Relaxed structures from a DFT study of P on Si's site next to interstitial F in SiO2 (P3221)

They can include metastable forms, forms that only their symmetry keeps from distorting, and reference structures, such as a clean host or a free molecule. Many lattices were held, and may come from another functional. Learned potentials proposed many of the starting structures, and made any amorphous part.

A supercell with the defect (1 F, 48 O, 1 P and 23 Si atoms, charge +1, net moment 1 μB), relaxed in r2SCAN:
73
Lattice="0 -8.5203 -5.416 0 8.5203 -5.416 9.8384 0 -5.416" pbc="T T T"
O 8.266 0.775 -13.747
O 8.957 3.345 -13.481
O 6.29 -1.016 -13.363
Si 9.666 -4.305 -12.727
Si 7.273 0.05 -12.67
Si 9.7 4.333 -12.458
O 6.303 1.166 -12.034
O 8.651 5.388 -11.874
O 8.905 -3.219 -11.847
O 8.189 -0.671 -11.556
O 3.292 -0.696 -11.478
O 5.705 3.664 -11.457
Si 6.21 2.259 -10.859
Si 3.81 -2.069 -10.799
Si 8.751 -1.984 -10.804
Si 8.708 6.558 -10.75
O 2.692 2.421 -10.362
O 7.672 -5.98 -10.239
O 5.278 -1.804 -10.2
O 7.676 2.435 -10.219
O 0.322 1.838 -9.813
O 5.155 1.739 -9.742
O 2.814 -2.509 -9.608
O 7.741 -2.475 -9.638
O 7.793 6.072 -9.515
Si 8.697 -6.394 -9.079
Si 3.714 2.004 -9.1
Si 1.337 -2.259 -9.017
Si 6.268 -2.285 -9.014
Si 8.631 1.96 -9.009
Si 6.268 6.323 -9.043
O 3.101 0.678 -8.455
O 5.731 -3.675 -8.391
O 0.759 -3.65 -8.437
O 5.68 4.967 -8.404
O 8.101 0.605 -8.334
O 3.759 3.209 -8.039
O 8.626 3.158 -7.916
O 3.802 -5.356 -7.827
O 1.377 -1.172 -7.821
O 6.286 -1.196 -7.821
O 1.041 5.231 -7.774
Si 4.741 4.27 -7.294
Si 4.776 -4.225 -7.207
Si 2.295 0.009 -7.214
Si 7.195 -0.042 -7.166
O 3.847 -3.077 -6.558
O 1.337 1.108 -6.521
O 6.231 1.071 -6.519
O 3.807 5.339 -6.544
O 1.332 -7.609 -6.436
O 0.883 -5.227 -6.426
O 5.669 3.579 -6.173
O 3.364 -0.538 -6.14
O 8.171 -0.6 -5.999
O 0.64 3.551 -5.891
P 1.302 -6.375 -5.533
Si 3.887 -1.9 -5.445
Si 6.191 2.255 -5.43
Si 1.261 2.181 -5.317
O 5.398 -1.721 -4.904
O 0.379 6.784 -4.802
O 0.331 -1.611 -4.719
O 2.735 2.478 -4.74
F 1.18 -3.864 -4.494
O 2.963 -2.223 -4.165
O 5.225 1.83 -4.208
O 0.293 1.679 -4.125
Si 1.396 -2.395 -3.749
Si 3.762 2.049 -3.573
O 3.242 0.673 -2.896
O 1.368 -1.125 -2.552
Si 2.374 -0.102 -1.805

A supercell with the defect (1 F, 48 O, 1 P and 23 Si atoms, charge +1, net moment 1 μB), relaxed in HSE06:
73
Lattice="0 -8.5203 -5.416 0 8.5203 -5.416 9.8384 0 -5.416" pbc="T T T"
O 8.282 0.82 -13.706
O 9.013 3.391 -13.513
O 6.306 -0.985 -13.394
Si 9.669 -4.31 -12.724
Si 7.282 0.06 -12.668
Si 9.738 4.372 -12.471
O 6.301 1.151 -12.017
O 8.659 5.372 -11.86
O 8.906 -3.236 -11.84
O 8.186 -0.693 -11.571
O 3.295 -0.736 -11.502
O 5.697 3.649 -11.461
Si 6.197 2.25 -10.855
Si 3.805 -2.092 -10.788
Si 8.739 -1.998 -10.809
Si 8.705 6.542 -10.746
O 2.675 2.424 -10.352
O 7.656 -5.972 -10.207
O 5.261 -1.805 -10.184
O 7.653 2.43 -10.205
O 5.135 1.731 -9.75
O 0.304 1.827 -9.827
O 7.72 -2.486 -9.656
O 2.802 -2.506 -9.601
O 7.779 6.065 -9.521
Si 8.704 -6.367 -9.066
Si 3.705 2.01 -9.101
Si 1.331 -2.256 -9.007
Si 6.264 -2.282 -9.011
Si 8.628 1.969 -9.013
Si 6.263 6.334 -9.043
O 3.09 0.692 -8.454
O 5.725 -3.662 -8.375
O 0.768 -3.643 -8.416
O 5.673 4.997 -8.376
O 8.128 0.617 -8.318
O 3.77 3.215 -8.05
O 8.629 3.17 -7.931
O 3.808 -5.361 -7.832
O 1.375 -1.162 -7.824
O 6.309 -1.184 -7.833
O 1.066 5.317 -7.753
Si 4.747 4.262 -7.286
Si 4.773 -4.231 -7.204
Si 2.298 0.011 -7.218
Si 7.219 -0.044 -7.165
O 3.843 -3.094 -6.546
O 1.35 1.103 -6.513
O 6.26 1.058 -6.501
O 3.807 5.299 -6.508
O 1.348 -7.631 -6.415
O 0.875 -5.258 -6.442
O 3.375 -0.549 -6.166
O 5.679 3.554 -6.186
O 8.187 -0.618 -6.006
O 0.685 3.565 -5.929
P 1.294 -6.385 -5.53
Si 3.884 -1.902 -5.453
Si 6.193 2.243 -5.421
Si 1.265 2.193 -5.331
O 5.386 -1.727 -4.9
O 0.367 6.773 -4.786
O 0.307 -1.621 -4.714
O 2.728 2.481 -4.732
F 1.192 -3.873 -4.518
O 2.948 -2.2 -4.18
O 0.279 1.704 -4.153
O 5.207 1.818 -4.218
Si 1.388 -2.422 -3.792
Si 3.754 2.046 -3.574
O 3.22 0.674 -2.897
O 1.344 -1.114 -2.569
Si 2.381 -0.106 -1.797

A supercell with the defect (1 F, 48 O, 1 P and 23 Si atoms, charge +1, net moment 1 μB), relaxed in PBEsol:
73
Lattice="0 -8.5203 -5.416 0 8.5203 -5.416 9.8384 0 -5.416" pbc="T T T"
O 8.268 0.739 -13.777
O 8.92 3.325 -13.454
O 6.274 -1.04 -13.331
Si 9.658 -4.304 -12.736
Si 7.271 0.048 -12.671
Si 9.689 4.329 -12.451
O 6.298 1.186 -12.06
O 8.885 -3.208 -11.861
O 8.628 5.402 -11.889
O 3.286 -0.669 -11.465
O 8.196 -0.646 -11.535
O 5.7 3.685 -11.438
Si 6.22 2.267 -10.861
Si 3.813 -2.058 -10.806
Si 8.755 -1.978 -10.799
Si 8.709 6.571 -10.754
O 2.722 2.428 -10.373
O 7.696 -5.976 -10.266
O 5.295 -1.792 -10.219
O 7.702 2.446 -10.237
O 0.346 1.847 -9.794
O 5.181 1.72 -9.728
O 2.828 -2.519 -9.602
O 7.759 -2.476 -9.616
O 7.811 6.072 -9.499
Si 8.698 -6.405 -9.081
Si 3.728 1.988 -9.095
Si 1.337 -2.259 -9.027
Si 6.267 -2.289 -9.013
Si 8.637 1.944 -9.012
Si 6.271 6.317 -9.042
O 0.744 -3.662 -8.47
O 3.105 0.648 -8.468
O 5.726 -3.695 -8.41
O 8.086 0.576 -8.363
O 5.685 4.938 -8.431
O 3.754 3.187 -8.017
O 8.615 3.133 -7.896
O 3.783 -5.36 -7.813
O 1.362 -1.187 -7.806
O 6.256 -1.209 -7.802
O 1.047 5.199 -7.755
Si 4.739 4.272 -7.298
Si 4.768 -4.221 -7.206
Si 2.287 0.005 -7.211
Si 7.177 -0.04 -7.17
O 3.831 -3.061 -6.57
O 3.794 5.361 -6.573
O 1.318 -7.59 -6.456
O 1.317 1.123 -6.544
O 6.206 1.093 -6.547
O 0.906 -5.192 -6.425
O 5.674 3.615 -6.15
O 3.35 -0.519 -6.108
O 8.16 -0.573 -5.987
O 0.604 3.557 -5.848
P 1.315 -6.358 -5.533
Si 3.884 -1.896 -5.433
Si 6.198 2.268 -5.435
Si 1.259 2.18 -5.313
O 5.411 -1.705 -4.91
O 2.75 2.487 -4.76
O 0.393 6.808 -4.823
O 0.359 -1.613 -4.733
F 1.168 -3.876 -4.483
O 5.248 1.832 -4.193
O 2.98 -2.246 -4.135
O 0.315 1.648 -4.102
Si 1.4 -2.407 -3.717
Si 3.769 2.051 -3.578
O 3.258 0.659 -2.914
O 1.349 -1.116 -2.554
Si 2.366 -0.096 -1.816

A supercell with the defect (1 F, 48 O, 1 P and 23 Si atoms, charge +1, net moment 1 μB), relaxed in RPBE:
73
Lattice="0 -8.5203 -5.416 0 8.5203 -5.416 9.8384 0 -5.416" pbc="T T T"
O 8.257 0.714 -13.787
O 8.891 3.311 -13.428
O 6.244 -1.057 -13.309
Si 9.646 -4.306 -12.743
Si 7.249 0.043 -12.668
Si 9.668 4.331 -12.44
O 6.271 1.196 -12.077
O 8.862 -3.203 -11.877
O 8.601 5.412 -11.888
O 3.303 -0.655 -11.468
O 8.177 -0.631 -11.515
O 5.698 3.701 -11.42
Si 6.226 2.272 -10.863
Si 3.822 -2.052 -10.809
Si 8.753 -1.974 -10.801
Si 8.705 6.585 -10.75
O 2.742 2.427 -10.385
O 7.718 -5.974 -10.278
O 7.728 2.441 -10.269
O 5.316 -1.79 -10.234
O 0.368 1.84 -9.758
O 5.208 1.714 -9.708
O 2.842 -2.515 -9.593
O 7.779 -2.49 -9.596
O 7.82 6.081 -9.48
Si 8.697 -6.417 -9.072
Si 3.74 1.975 -9.091
Si 1.34 -2.259 -9.026
Si 6.274 -2.294 -9.012
Si 8.651 1.937 -9.026
Si 6.267 6.307 -9.036
O 0.75 -3.672 -8.475
O 3.119 0.619 -8.483
O 5.729 -3.705 -8.41
O 8.1 0.559 -8.383
O 5.686 4.91 -8.445
O 3.743 3.166 -7.993
O 8.596 3.132 -7.907
O 3.777 -5.366 -7.811
O 1.345 -1.189 -7.795
O 6.245 -1.205 -7.8
O 1.035 5.197 -7.753
Si 4.736 4.267 -7.292
Si 4.761 -4.219 -7.201
Si 2.282 0.009 -7.213
Si 7.177 -0.031 -7.18
O 3.811 -3.057 -6.572
O 1.312 1.149 -6.571
O 6.201 1.116 -6.576
O 3.783 5.365 -6.581
O 1.299 -7.603 -6.448
O 0.897 -5.202 -6.429
O 3.343 -0.501 -6.093
O 5.68 3.64 -6.126
O 8.159 -0.55 -5.98
O 0.602 3.58 -5.829
P 1.318 -6.364 -5.526
Si 3.881 -1.89 -5.428
Si 6.207 2.274 -5.438
Si 1.272 2.194 -5.32
O 5.417 -1.702 -4.914
O 0.369 -1.599 -4.754
O 2.776 2.505 -4.785
O 0.402 6.816 -4.832
F 1.172 -3.877 -4.488
O 5.267 1.814 -4.189
O 2.989 -2.246 -4.117
O 0.342 1.644 -4.097
Si 1.397 -2.402 -3.721
Si 3.778 2.049 -3.586
O 3.249 0.651 -2.934
O 1.326 -1.112 -2.545
Si 2.365 -0.095 -1.817
